Relaxed structures: amorphous SiO2/HfO2 with an oxide layer of 75% Cs and 25% La

Each slab has the added oxide between SiO2 below and HfO2 above. Learned potentials melted, quenched and relaxed it. DFT then relaxed only its middle, for up to 12 steps.

A slab (Cs6Hf24La2O102Si24), relaxed in r2SCAN:
158
Lattice="10.5 0 0 0 10.5 0 0 0 30" pbc="T T F"
O 2.867 2.865 5.231
O 5.545 3.432 5.198
O 0.218 3.483 5.193
O 0.972 0.906 5.33
O 7.656 1.917 5.267
O 0.403 8.743 5.387
O 8.999 10.304 5.386
O 10.279 6.094 5.504
O 8.203 4.44 5.602
Si 1.363 2.436 5.72
Si 7.058 3.302 5.815
O 2.228 7.192 5.916
Si 0.024 10.211 5.908
Si 9.795 4.607 5.954
Si 7.805 0.562 6.131
Si 4.264 2.882 6.077
Si 0.621 7.326 6.127
O 6.435 10.212 6.127
O 4.045 9.175 6.377
O 4.459 1.349 6.606
Si 3.308 7.849 6.925
Si 5.028 10.358 6.91
O 4.31 6.599 7.215
O 1.403 2.57 7.342
O 4.238 3.925 7.335
O 6.815 3.069 7.386
O 0.079 10.281 7.545
O 10.083 4.404 7.565
O 8.265 0.832 7.677
O 2.075 5.135 7.746
O 0.199 7.421 7.711
Si 3.682 5.298 7.968
Si 1.043 3.939 8.141
O 2.537 8.238 8.314
O 5.268 10.115 8.489
Si 9.358 0.05 8.598
Si 6.519 3.125 8.944
Si 1.133 7.785 9.01
O 8.666 9.137 8.97
O 5.167 2.313 9.27
O 6.405 4.701 9.268
O 3.903 5.569 9.544
O 2.642 1.393 9.582
O 1.148 3.642 9.716
O 7.657 6.853 9.81
O 9.817 0.916 9.878
O 7.625 2.515 9.937
O 0.636 9.006 9.999
Si 5.268 9.556 10.009
O 1.219 6.571 10.099
O 4.491 8.152 10.167
Si 8.003 8.366 10.209
Si 4.122 1.671 10.271
Si 6.989 5.555 10.501
Si 1.96 2.54 10.556
O 6.732 9.277 10.636
Si 4.326 6.621 10.699
O 4.63 0.26 10.913
O 3.44 2.83 11.255
Si 10.088 1.228 11.447
O 7.943 4.62 11.416
O 5.716 6.107 11.366
Si 7.62 2.966 11.527
O 9.026 8.258 11.451
Si 0.029 8.852 11.517
O 0.99 1.975 11.688
Si 1.548 6.425 11.734
O 3.199 6.637 11.841
O 8.927 2.122 12.102
O 10.319 10.306 12.221
O 6.336 2.693 12.366
O 0.983 7.886 12.378
O 1.113 5.186 12.55
Cs 3.877 9.091 13.712
Cs 3.638 4.049 13.837
Cs 7.324 0.458 14.15
Cs 7.13 5.25 14.351
O 6.265 8.035 14.547
Cs 0.287 5.516 15.516
Cs 0.803 9.926 15.91
O 3.797 2.445 16.283
O 7.019 2.534 16.317
O 0.492 2.518 16.513
La 6.422 8.321 16.586
O 4.001 9.242 16.598
O 8.328 9.881 16.921
O 7.907 6.325 16.961
Hf 5.436 2.482 17.391
Hf 2.157 2.726 17.431
O 2.324 4.788 17.353
La 8.903 2.266 17.842
O 2.421 0.711 18.247
O 5.188 0.641 18.26
O 4.763 4.25 18.348
O 4.929 7.329 18.401
Hf 3.584 9.563 18.441
O 10.347 0.506 18.475
O 9.693 4.439 18.514
O 10.142 7.737 18.48
O 2.393 7.753 18.461
Hf 3.318 5.929 18.647
Hf 8.697 6.239 18.714
Hf 8.957 9.519 18.764
O 6.796 2.703 19.094
O 7.566 8.076 19.183
O 1.776 2.823 19.452
O 7.836 0.396 19.646
O 7.115 5.674 19.904
Hf 1.057 0.792 19.991
O 1.895 5.783 20.036
Hf 0.981 7.785 20.048
Hf 6.02 0.814 20.086
Hf 5.796 4.148 20.089
Hf 0.454 4.234 20.119
Hf 5.932 7.468 20.09
O 2.119 9.542 20.188
O 5.026 9.42 20.322
O 4.588 5.872 20.537
O 4.794 2.412 20.642
O 10.046 2.423 20.574
O 9.929 6.054 20.589
O 10.096 9.388 20.574
O 0.688 0.684 22.212
O 5.937 0.684 22.21
O 0.689 4.185 22.213
O 5.939 4.186 22.212
O 0.689 7.684 22.211
O 5.939 7.684 22.212
O 3.41 0.682 22.406
O 8.661 0.682 22.405
O 3.41 4.181 22.407
O 8.661 4.181 22.407
O 3.411 7.68 22.407
O 8.66 7.681 22.407
Hf 4.524 2.431 22.695
Hf 9.776 2.431 22.695
Hf 4.525 5.931 22.696
Hf 9.775 5.932 22.695
Hf 4.524 9.431 22.694
Hf 9.774 9.431 22.694
Hf 1.938 0.68 23.795
Hf 7.188 0.68 23.795
Hf 1.938 4.18 23.798
Hf 7.189 4.18 23.797
Hf 1.939 7.678 23.797
Hf 7.188 7.679 23.795
O 0.642 2.434 24.169
O 3.084 2.43 24.221
O 5.893 2.434 24.167
O 8.334 2.43 24.22
O 0.642 5.935 24.171
O 3.083 5.928 24.22
O 5.892 5.934 24.171
O 8.333 5.929 24.219
O 0.643 9.434 24.169
O 3.084 9.43 24.218
O 5.892 9.435 24.168
O 8.334 9.429 24.218

A slab (Cs6Hf24La2O102Si24), relaxed in r2SCAN:
158
Lattice="10.5 0 0 0 10.5 0 0 0 30" pbc="T T F"
O 1.528 5.65 5.192
O 10.086 7.745 5.291
O 4.692 8.739 5.332
O 2.846 0.21 5.44
O 2.357 2.89 5.393
O 7.409 8.107 5.379
O 0.362 1.265 5.467
O 3.949 4.829 5.816
O 2.122 8.178 5.811
Si 2.369 4.428 5.947
Si 0.961 7.053 5.873
O 8.904 10.155 5.861
Si 1.901 1.433 5.955
Si 8.849 8.543 6.012
Si 3.306 9.261 6.039
O 8.444 2.309 6.092
O 6.804 4.389 6.105
Si 5.981 8.136 6.143
Si 9.491 1.085 6.312
Si 5.364 5.053 6.586
O 5.612 6.641 6.626
Si 8.04 3.655 6.916
O 9.398 4.539 7.168
O 1.598 4.3 7.402
O 0.579 6.617 7.39
O 6.166 9.104 7.451
O 1.927 1.31 7.588
O 8.875 8.168 7.586
O 3.611 9.394 7.638
O 9.86 1.13 7.9
Si 0.256 5.11 7.906
O 5.057 4.369 8.017
O 7.438 3.297 8.393
O 7.437 5.984 8.479
Si 4.966 9.235 8.529
Si 0.757 1.27 8.704
Si 8.317 7.193 8.719
Si 5.96 3.561 9.044
O 5.261 2.166 9.331
O 0.991 2.674 9.438
O 0.458 5.087 9.526
O 4.95 7.878 9.451
O 4.965 10.329 9.705
O 0.689 0.081 9.794
O 3.156 4.668 9.999
Si 1.623 4.038 10.056
O 8.95 7.501 10.125
O 5.868 4.337 10.475
Si 4.973 1.196 10.633
Cs 8.573 2.13 10.912
Si 4.435 4.86 11.064
Si 5.198 7.87 11.071
O 3.44 1.665 11.199
O 6.762 8.313 11.326
Si 0.394 10.071 11.329
O 4.79 6.348 11.547
O 9.321 9.567 11.474
O 1.57 3.647 11.62
Si 8.412 8.149 11.554
O 6.025 1.274 11.791
O 1.508 9.001 11.757
O 4.179 8.758 11.953
O 0.45 0.898 12.249
Si 2.856 2.789 12.222
O 4.026 3.956 12.39
Si 2.788 8.8 12.844
O 8.703 7.374 12.874
Cs 0.292 5.634 13.433
Si 0.589 1.755 13.643
O 2.202 2.319 13.621
O 10.004 2.902 13.72
O 2.41 7.492 13.705
O 2.827 10.001 13.898
Cs 7.229 3.616 13.986
Cs 7.731 9.737 14.525
O 0.459 0.792 14.933
La 1.255 9.056 15.461
Cs 4.292 1.342 15.64
Cs 3.938 5.899 15.571
O 7.445 1.568 16.02
O 9.629 9.1 16.77
La 0.59 1.939 16.969
O 2.579 7.987 16.951
O 2.085 3.79 17.093
O 2.031 0.103 17.229
Si 7.474 2.113 17.49
O 6.22 3.132 17.78
O 8.849 2.995 17.857
Hf 2.642 9.143 18.482
Hf 9.445 9.29 18.645
O 7.372 0.845 18.661
O 10.336 0.625 18.804
O 4.479 8.122 18.813
O 7.523 8.387 18.834
Hf 2.283 4.444 18.898
O 4.109 5.522 18.852
O 4.275 0.167 18.953
O 0.495 5.641 18.955
O 0.739 8.483 18.967
O 7.57 5.273 19.146
Hf 5.626 4.224 19.348
Hf 9.441 4.327 19.376
Hf 5.882 9.365 19.386
O 0.825 3.091 19.458
O 3.706 3.099 19.561
Hf 0.357 1.441 20.524
Hf 4.145 1.424 20.487
Hf 4.117 6.867 20.492
Hf 7.648 6.872 20.499
Hf 0.711 7.04 20.482
O 9.357 7.936 20.47
O 2.523 8.096 20.532
Hf 7.614 1.493 20.623
O 5.986 2.693 20.588
O 9.119 2.791 20.648
O 2.257 0.678 20.876
O 2.341 5.544 20.922
O 5.909 8.002 20.866
O 5.896 0.186 21.005
O 9.216 0.209 21.041
O 5.755 5.474 21
O 9.331 5.496 21.04
O 0.56 1.432 22.658
O 4.061 1.43 22.66
O 7.563 1.433 22.66
O 0.563 6.68 22.658
O 4.062 6.681 22.655
O 7.561 6.683 22.657
O 0.566 4.154 22.854
O 4.064 4.154 22.855
O 7.564 4.155 22.853
O 0.568 9.405 22.856
O 4.064 9.404 22.855
O 7.564 9.406 22.854
Hf 2.317 0.019 23.145
Hf 5.814 0.019 23.145
Hf 9.316 0.019 23.142
Hf 2.315 5.269 23.142
Hf 5.814 5.269 23.141
Hf 9.315 5.269 23.14
Hf 0.565 2.682 24.243
Hf 4.064 2.684 24.244
Hf 7.565 2.684 24.243
Hf 0.565 7.932 24.242
Hf 4.064 7.931 24.242
Hf 7.563 7.933 24.242
O 2.312 1.391 24.615
O 5.814 1.39 24.615
O 9.315 1.387 24.615
O 2.316 6.64 24.612
O 5.812 6.639 24.612
O 9.313 6.637 24.612
O 2.315 3.832 24.672
O 5.815 3.831 24.669
O 9.315 3.828 24.665
O 2.315 9.081 24.674
O 5.814 9.08 24.67
O 9.315 9.077 24.666

A slab (Cs6Hf24La2O102Si24), relaxed in r2SCAN:
158
Lattice="10.5 0 0 0 10.5 0 0 0 30" pbc="T T F"
O 2.196 9.582 5.09
O 3.457 1.497 5.229
O 4.907 9.695 5.248
O 2.229 6.995 5.375
O 3.56 4.339 5.472
O 10.252 8.343 5.605
Si 3.481 10.419 5.66
Si 1.383 8.343 5.809
O 7.583 8.795 5.86
Si 2.72 5.62 6.139
Si 3.714 2.834 6.159
Si 6.082 9.27 6.325
O 9.355 0.16 6.445
O 10.402 2.577 6.37
O 1.267 4.969 6.46
Si 9.071 9.065 6.516
O 5.261 2.635 6.679
O 6.335 0.138 7.14
Si 0.986 3.529 7.134
Si 9.438 1.567 7.226
O 5.471 8.047 7.189
O 2.467 2.821 7.256
O 3.37 10.364 7.301
O 7.912 2.169 7.379
O 3.667 6.087 7.385
O 1.453 8.596 7.415
Si 6.341 1.71 7.496
O 9.073 8.654 8.105
Si 4.519 7.212 8.198
Si 2.511 9.425 8.319
O 0.241 3.894 8.507
O 10.253 1.353 8.62
O 9.43 6.233 8.845
O 3.45 8.221 8.909
O 5.915 1.703 9.06
Si 0.221 5.268 9.406
Si 9.139 7.69 9.394
O 1.765 10.353 9.443
O 1.625 5.936 9.454
O 5.415 6.817 9.495
O 5.948 9.53 9.663
Si 0.538 0.866 9.937
Cs 3.764 3.828 10.065
Si 5.871 0.552 10.207
O 7.718 7.679 10.157
Si 6.175 8.05 10.329
O 10.237 8.113 10.541
O 1.058 2.159 10.751
O 10.271 4.597 10.864
O 10.024 0.09 10.953
O 4.577 0.846 11.162
O 6.947 0.868 11.41
Si 0.654 3.49 11.723
Si 9.983 9.185 11.749
O 5.66 8.057 11.844
Cs 2.314 6.951 12.026
O 2.005 3.995 12.342
Cs 7.543 4.499 12.281
Si 5.666 1.116 12.474
O 8.616 8.667 12.465
O 10.016 3.004 12.804
O 0.551 9.223 12.999
O 5.486 2.506 13.144
Si 5.378 8.644 13.394
O 5.455 10.299 13.407
Cs 2.683 1.217 13.624
O 4.109 8.013 14.025
Si 8.318 8.137 13.974
O 9.958 0.78 14.067
O 6.747 8.282 14.23
Si 9.858 2.374 14.3
O 8.624 6.592 14.385
Si 0.07 9.85 14.499
Cs 4.208 4.783 14.606
O 8.447 2.819 14.938
O 9.251 9.019 14.945
O 0.652 2.795 15.193
O 1.191 9.905 15.611
O 6.907 5.253 15.956
Si 8.204 6.222 15.962
O 1.719 5.519 16.115
Cs 6.866 10.267 16.461
O 9.312 5.199 16.561
Hf 7.674 3.51 16.73
Hf 0.464 4.106 16.673
O 8.183 7.49 16.922
O 6.005 2.51 17.075
O 9.415 2.825 17.542
La 2.676 6.416 17.91
La 1.157 10.101 17.99
O 9.571 9.769 18.081
O 1.497 4.075 18.348
Hf 9.005 8.02 18.748
O 4.714 5.929 18.826
O 0.662 7.612 18.77
O 7.361 3.814 18.893
O 7.47 1.228 19.004
O 4.194 8.604 19.006
Hf 5.815 2.465 19.094
O 4.03 3.424 19.073
O 0.551 1.558 19.182
O 7.249 8.971 19.158
O 3.001 0.709 19.305
Hf 2.223 2.603 19.51
O 7.733 6.45 19.466
Hf 9.189 2.19 19.562
Hf 5.853 7.444 19.612
O 2.413 6.054 20.328
O 5.446 0.847 20.391
Hf 3.953 9.908 20.505
Hf 4.096 4.913 20.622
Hf 7.285 10.401 20.584
Hf 7.447 4.885 20.662
Hf 0.927 7.337 20.776
O 9.529 8.069 20.842
O 9.023 0.74 20.886
O 5.84 3.58 20.996
O 9.096 3.685 20.966
O 5.724 6.141 21.124
O 2.212 8.79 21.065
O 5.717 8.867 21.141
O 2.497 3.49 21.179
O 0.54 10.076 22.748
O 4.036 10.075 22.748
O 0.54 4.828 22.766
O 4.039 4.826 22.768
O 7.541 4.828 22.767
O 7.538 10.075 22.75
O 0.54 7.549 22.949
O 0.541 2.305 22.957
O 4.044 2.302 22.957
O 7.543 2.304 22.958
O 4.041 7.55 22.951
O 7.54 7.549 22.95
Hf 2.291 8.667 23.233
Hf 5.791 8.666 23.233
Hf 9.291 8.665 23.233
Hf 2.293 3.418 23.253
Hf 5.792 3.418 23.254
Hf 9.291 3.42 23.253
Hf 0.542 0.83 24.336
Hf 4.042 0.828 24.336
Hf 7.543 0.83 24.337
Hf 0.54 6.086 24.346
Hf 4.04 6.087 24.347
Hf 7.54 6.086 24.347
O 2.289 4.794 24.722
O 5.79 4.794 24.721
O 9.289 4.794 24.722
O 2.292 10.041 24.701
O 5.789 10.041 24.7
O 9.294 10.039 24.701
O 2.292 1.98 24.773
O 5.794 1.979 24.775
O 9.292 1.978 24.775
O 2.29 7.236 24.766
O 5.79 7.236 24.768
O 9.29 7.235 24.768

A slab (Cs6Hf24La2O102Si24), relaxed in r2SCAN:
158
Lattice="10.5 0 0 0 10.5 0 0 0 30" pbc="T T F"
O 2.8 1.732 5.093
O 3.78 4.45 5.186
O 2.109 9.531 5.326
O 5.702 6.305 5.441
O 2.849 6.98 5.518
Si 4.111 5.93 5.837
Si 3.501 2.99 5.876
O 8.087 7.658 5.912
Si 2.239 0.499 6.024
O 0.204 7.961 6.224
Si 1.842 8.138 6.167
O 8.111 5.045 6.314
Si 7.133 6.383 6.314
O 4.866 2.257 6.366
O 9.102 10.183 6.429
O 0.777 1.049 6.451
O 8.94 2.442 6.739
Si 9.228 8.556 6.681
Si 9.775 1.052 7.038
O 2.535 3.349 7.14
O 3.264 0.193 7.305
Si 8.142 3.76 7.339
O 4.159 5.885 7.461
O 6.579 3.515 7.617
O 2.259 8.384 7.736
Si 5.511 2.351 7.84
O 6.653 6.576 7.856
O 4.837 8.443 7.87
Si 3.508 9.333 8.199
Si 5.133 6.892 8.304
O 8.918 8.432 8.272
O 6.283 1.079 8.486
O 9.939 0.973 8.658
Si 2.794 3.078 8.709
O 4.367 2.756 8.909
O 8.663 4.085 8.85
Cs 0.391 6.1 8.937
O 1.78 1.912 9.237
O 2.461 4.306 9.708
Si 8.366 8.727 9.747
O 4.919 6.385 9.81
O 3.629 9.714 9.755
Si 0.286 1.664 9.894
Si 6.954 0.983 9.976
O 7.982 10.254 9.966
O 7.058 7.874 10.177
O 10.086 2.992 10.429
Si 8.474 3.73 10.46
O 7.718 2.229 10.607
O 6.757 4.445 10.575
O 9.546 8.265 10.755
O 5.692 0.621 10.907
Si 5.498 5.341 10.976
O 0.327 0.566 11.094
Si 4.481 10.07 11.107
Si 2.526 4.335 11.377
O 9.093 4.872 11.548
O 4.113 4.75 11.618
O 1.333 5.474 11.694
Si 6.457 7.82 11.709
O 5.149 8.751 11.759
O 3.538 0.267 12.159
O 6.016 6.351 12.165
O 2.228 3.094 12.293
Si 9.287 8.221 12.374
Si 10.363 5.339 12.505
Si 0.025 0.493 12.694
O 7.679 8.281 12.666
O 10.004 6.904 12.923
O 9.843 9.55 13.046
O 1.424 0.353 13.518
O 9.8 1.678 13.454
Si 3.041 0.147 13.7
Cs 6.608 1.752 13.668
O 0.083 4.613 13.897
O 3.357 9.257 14.397
La 1.333 2.72 14.456
Cs 2.877 6.543 14.566
O 3.437 1.355 14.686
O 6.011 0.295 16.069
Cs 0.157 10.028 16.189
Cs 8.909 5.518 16.373
La 3.779 9.99 16.643
O 1.722 2.78 16.755
O 2.126 8.095 16.914
O 8.655 8.509 17.204
Cs 5.114 3.101 17.272
Hf 7.072 9.721 17.31
O 5.4 8.529 17.354
O 7.469 3.824 18.547
O 7.513 0.836 18.584
O 3.3 1.154 18.578
Hf 1.595 2.402 18.649
O 0.026 6.434 18.725
Hf 1.892 7.563 18.748
O 10.452 1.165 18.755
O 10.4 3.709 18.77
O 3.682 6.371 18.807
O 7.097 6.518 18.935
Hf 8.794 2.578 19.23
Hf 8.901 7.815 19.249
O 7.051 8.9 19.172
Hf 5.26 7.792 19.308
O 0.417 8.908 19.29
O 3.299 8.971 19.276
O 2.12 3.902 19.941
O 5.251 4.073 20.11
Hf 7.034 5.009 20.245
Hf 0.081 5.13 20.306
Hf 3.728 0.185 20.359
Hf 3.646 5.14 20.429
Hf 10.471 10.475 20.421
Hf 7.039 10.458 20.461
O 8.809 3.946 20.727
O 5.28 9.309 20.665
O 8.84 9.27 20.679
O 1.806 0.977 20.806
O 5.395 1.269 20.829
O 1.791 6.42 20.801
O 8.965 6.477 20.819
O 8.803 1.277 20.871
O 5.324 6.505 20.908
O 0.091 0.06 22.513
O 3.593 0.057 22.513
O 7.092 0.058 22.514
O 0.092 5.31 22.516
O 3.593 5.309 22.513
O 7.093 5.308 22.515
O 0.092 2.586 22.71
O 3.593 2.585 22.709
O 7.093 2.586 22.711
O 0.094 7.837 22.707
O 3.593 7.836 22.711
O 7.094 7.835 22.71
Hf 1.842 1.473 22.995
Hf 5.343 1.472 22.998
Hf 8.842 1.474 22.998
Hf 1.842 6.723 22.998
Hf 5.343 6.723 22.998
Hf 8.843 6.723 22.998
Hf 0.093 4.059 24.099
Hf 3.593 4.059 24.096
Hf 7.093 4.06 24.099
Hf 0.093 9.308 24.096
Hf 3.593 9.309 24.098
Hf 7.094 9.308 24.098
O 1.841 0.103 24.469
O 5.342 0.103 24.471
O 8.841 0.103 24.471
O 1.842 2.912 24.521
O 5.343 2.913 24.522
O 8.843 2.914 24.523
O 1.846 5.353 24.47
O 5.339 5.354 24.471
O 8.84 5.355 24.473
O 1.842 8.163 24.523
O 5.344 8.163 24.523
O 8.845 8.162 24.523

A slab (Cs6Hf24La2O102Si24), relaxed in r2SCAN:
158
Lattice="10.5 0 0 0 10.5 0 0 0 31" pbc="T T F"
O 2.996 5.014 5.497
O 5.246 6.572 5.837
O 5.366 3.873 5.897
Si 4.455 5.193 6.199
O 7.318 8.254 6.432
O 0.257 4.085 6.461
O 7.016 1.911 6.636
Si 1.819 4.564 6.564
O 10.146 8.079 6.786
Si 5.887 7.631 6.922
O 3.101 0.407 7.018
O 2.465 3.141 7.085
Si 5.922 2.995 7.157
O 1.563 6.036 7.228
O 4.772 8.794 7.175
Si 8.675 8.676 7.27
O 8.685 10.321 7.318
O 2.119 8.527 7.604
Si 8.118 1.306 7.67
Si 0.922 7.451 7.667
Si 3.167 1.871 7.766
O 9.255 2.443 7.781
Si 3.418 9.474 7.751
O 4.739 2.2 7.914
Si 10.026 3.853 7.914
O 4.248 5.209 7.857
O 6.521 4.073 8.248
O 9.201 5.213 8.315
O 6.17 6.789 8.295
O 8.483 7.932 8.695
Si 5.619 5.339 8.768
O 7.323 1.287 9.085
O 0.644 3.569 9.068
O 2.486 1.594 9.221
Si 9.276 6.598 9.214
O 0.328 7.123 9.16
O 3.622 9.763 9.353
O 2.309 5.575 10.053
Si 2.862 0.402 10.281
Si 1.611 4.104 10.321
O 5.393 5.265 10.344
Si 7.301 1.969 10.584
O 8.645 6.265 10.641
O 5.825 2.648 10.842
O 8.408 3.184 10.769
O 2.984 3.35 10.897
Si 2.429 6.862 10.984
O 4.045 0.923 11.242
O 1.656 0.09 11.312
O 0.418 4.443 11.374
O 3.954 7.115 11.424
Si 4.319 2.502 11.464
O 0.014 2.009 11.64
O 1.368 7.775 11.566
O 8.243 8.701 11.607
O 7.649 0.815 11.656
Si 9.709 3.393 11.744
Si 5.2 6.075 11.734
Si 8.1 7.14 11.906
O 6.495 6.935 12.057
Si 0.603 0.734 12.426
Si 8.272 10.046 12.545
O 9.89 10.23 12.695
O 4.803 5.223 13.011
O 4.382 2.717 13.056
O 9.29 3.816 13.245
O 8.89 6.537 13.173
Cs 4.71 9.43 13.467
O 1.134 1.196 13.885
Si 4.024 4.087 13.914
O 2.469 4.45 13.901
O 7.476 9.929 13.889
Si 8.757 5.19 14.131
Cs 1.359 7.34 14.281
O 7.329 4.897 14.668
Cs 7.03 2.059 15.011
O 9.955 5.31 15.232
La 0.869 3.536 15.273
O 4.549 3.788 15.402
O 2.905 10.301 15.608
Hf 0.9 0.233 15.811
O 10.452 9.166 15.824
O 10.251 1.799 16.607
Cs 7.756 8.799 16.809
O 2.162 3.822 17.191
Hf 3.566 0.113 17.435
Hf 4.074 3.738 17.376
Cs 7.971 4.856 17.471
O 4.731 1.762 17.728
O 4.765 9.107 17.73
O 1.548 0.339 17.786
O 5.043 5.348 17.915
Cs 0.808 7.242 17.977
Hf 10.415 1.513 18.701
O 8.783 7.061 19.072
O 9.01 0.29 19.18
O 9.618 3.225 19.39
O 3.609 0.072 19.544
O 3.628 7.148 19.536
O 4.164 3.557 19.553
Hf 4.873 8.795 19.734
Hf 5.066 5.568 19.903
Hf 5.022 1.69 19.978
O 6.177 10.316 20.174
O 1.237 1.463 20.283
O 6.928 4.957 20.345
O 6.159 7.371 20.253
O 6.826 2.211 20.524
O 1.27 5.723 20.498
Hf 8.12 6.936 20.796
O 1.337 8.838 20.779
Hf 8.035 0.176 20.939
La 2.008 3.692 20.904
Hf 8.335 3.564 20.951
Hf 2.381 7.149 21.136
Hf 2.315 10.488 21.131
O 3.808 1.7 21.546
O 3.819 5.438 21.541
O 8.721 8.854 21.466
O 9.139 1.766 21.623
O 9.171 5.311 21.584
O 3.841 8.911 21.553
O 2.597 0.096 23.202
O 7.848 0.096 23.191
O 2.598 3.574 23.2
O 7.849 3.573 23.192
O 2.61 7.084 23.197
O 7.861 7.084 23.187
O 5.126 0.086 23.397
O 10.378 0.086 23.398
O 5.127 3.58 23.396
O 10.378 3.579 23.398
O 5.137 7.084 23.385
O 10.389 7.083 23.388
Hf 4.01 1.833 23.688
Hf 9.261 1.832 23.681
Hf 4.022 5.332 23.679
Hf 9.274 5.331 23.674
Hf 4.021 8.834 23.681
Hf 9.274 8.833 23.673
Hf 1.352 0.084 24.788
Hf 6.605 0.085 24.78
Hf 1.353 3.579 24.788
Hf 6.605 3.579 24.78
Hf 1.359 7.081 24.781
Hf 6.611 7.082 24.773
O 7.906 5.331 25.143
O 7.907 8.836 25.142
O 0.204 1.832 25.211
O 2.648 1.835 25.169
O 5.456 1.834 25.209
O 7.898 1.834 25.16
O 0.215 5.336 25.205
O 2.656 5.332 25.151
O 5.466 5.337 25.201
O 0.214 8.829 25.204
O 2.655 8.835 25.153
O 5.467 8.831 25.203

A slab (Cs6Hf24La2O102Si24), relaxed in r2SCAN:
158
Lattice="10.5 0 0 0 10.5 0 0 0 30" pbc="T T F"
O 10.183 8.895 5.019
O 0.717 1.18 5.242
O 9.416 6.224 5.29
O 10.373 3.712 5.368
O 7.665 4.291 5.64
O 4.187 0.811 5.737
Si 0.645 10.102 5.714
O 5.076 3.48 5.782
Si 9.2 7.764 5.785
O 7.568 8.087 5.839
O 2.51 2.918 5.919
Si 9.216 4.729 5.944
O 2.205 9.547 5.87
Si 0.905 2.618 6.045
O 4.89 8.663 6.192
Si 3.995 2.358 6.311
O 5.842 6.102 6.349
Si 6.223 4.49 6.388
Si 3.746 9.859 6.41
Si 6.169 7.696 6.648
O 10.27 10.38 7.047
O 9.73 7.758 7.32
O 9.373 4.705 7.574
O 0.59 2.769 7.665
O 4.166 2.169 7.931
O 6.368 3.982 7.915
O 3.679 10.112 8.03
Si 9.988 9.17 8.061
O 6.127 0.39 8.212
O 6.428 7.874 8.271
Si 10.389 3.931 8.586
Si 4.596 0.791 8.693
O 0.977 9.071 8.681
O 8.571 9.499 8.738
Si 7.424 0.09 9.213
O 1.181 4.598 9.211
O 8.393 1.359 9.449
Si 6.196 4.493 9.454
O 7.087 5.816 9.59
Si 6.79 7.384 9.781
O 9.505 3.533 9.859
O 1.801 6.821 9.929
O 4.767 4.875 10.145
Si 1.41 8.36 10.111
O 4.392 0.849 10.288
O 6.797 3.243 10.287
Si 8.287 2.643 10.392
O 5.357 7.807 10.391
Si 1.386 5.415 10.566
O 8.017 7.893 10.718
O 6.724 10.355 10.671
O 2.795 8.867 10.829
O 0.119 8.528 11.057
Si 4.191 8.183 11.412
Si 5.389 0.316 11.493
O 2.523 4.71 11.46
O 0.072 5.524 11.474
Si 4.091 5.112 11.625
Si 9.125 8.477 11.826
O 8.568 2.47 11.993
O 7.914 5.065 12.011
O 3.99 6.708 12.124
Cs 0.767 0.967 12.182
O 4.765 9.486 12.238
O 5.555 1.524 12.523
Si 9.363 5.677 12.516
O 8.906 9.842 12.524
O 4.76 4.12 12.687
O 9.266 7.217 12.926
Si 8.119 3.723 12.952
Si 5.334 2.82 13.546
O 9.463 4.439 13.652
O 6.909 3.289 13.882
O 4.539 2.451 14.826
Cs 7.929 0.208 15.39
Cs 1.563 5.572 15.696
Cs 1.817 9.686 15.759
Cs 8.496 3.644 16.646
Cs 4.822 7.755 16.863
O 10.113 10.177 17.178
La 4.125 2.487 17.339
O 3.296 4.614 17.388
O 3.315 0.358 17.508
O 10.114 5.854 17.509
O 7.024 5.982 17.466
La 8.655 7.694 17.52
O 7.089 9.507 17.66
O 5.216 3.899 19.04
Hf 10.291 0.203 19.071
O 8.439 1.285 19.124
O 5.151 1.319 19.207
O 1.532 1.432 19.151
O 1.407 4.074 19.236
O 8.568 4.081 19.212
O 1.738 6.589 19.19
O 4.945 6.482 19.318
O 4.876 9.286 19.269
Hf 3.264 5.15 19.353
Hf 6.747 5.288 19.42
Hf 6.71 10.42 19.403
Hf 10.311 5.295 19.481
O 8.485 6.575 19.464
O 1.358 9.373 19.547
Hf 3.172 10.47 19.574
O 9.118 9.154 19.655
Hf 8.539 2.633 20.748
Hf 5.155 2.643 20.793
Hf 1.465 2.667 20.762
O 3.346 3.706 20.797
Hf 1.697 7.77 20.794
Hf 4.973 7.882 20.794
Hf 8.397 7.845 20.942
O 6.755 9.025 20.884
O 6.811 3.803 21.002
O 10.241 3.821 21.066
O 3.284 9 21.11
O 3.28 1.225 21.205
O 6.802 1.238 21.237
O 10.268 1.229 21.154
O 6.732 6.51 21.24
O 10.346 6.753 21.182
O 3.275 6.458 21.265
O 1.538 2.405 22.918
O 5.037 2.402 22.918
O 8.544 2.407 22.919
O 1.537 7.654 22.916
O 5.041 7.651 22.914
O 8.549 7.656 22.917
O 1.535 5.127 23.114
O 5.037 5.124 23.111
O 8.538 5.127 23.111
O 1.539 10.377 23.117
O 5.038 10.374 23.111
O 8.54 10.377 23.116
Hf 3.288 0.991 23.403
Hf 6.788 0.989 23.403
Hf 10.289 0.992 23.404
Hf 3.285 6.239 23.396
Hf 6.787 6.239 23.398
Hf 10.287 6.244 23.4
Hf 1.534 3.654 24.503
Hf 5.035 3.653 24.503
Hf 8.538 3.656 24.503
Hf 1.539 8.903 24.503
Hf 5.038 8.901 24.501
Hf 8.541 8.905 24.505
O 3.286 2.357 24.876
O 6.784 2.358 24.874
O 10.288 2.362 24.876
O 3.286 4.799 24.924
O 6.786 4.8 24.925
O 10.284 4.804 24.929
O 3.289 7.606 24.87
O 6.789 7.608 24.87
O 10.288 7.61 24.877
O 3.29 10.047 24.928
O 6.786 10.049 24.929
O 10.29 10.053 24.933
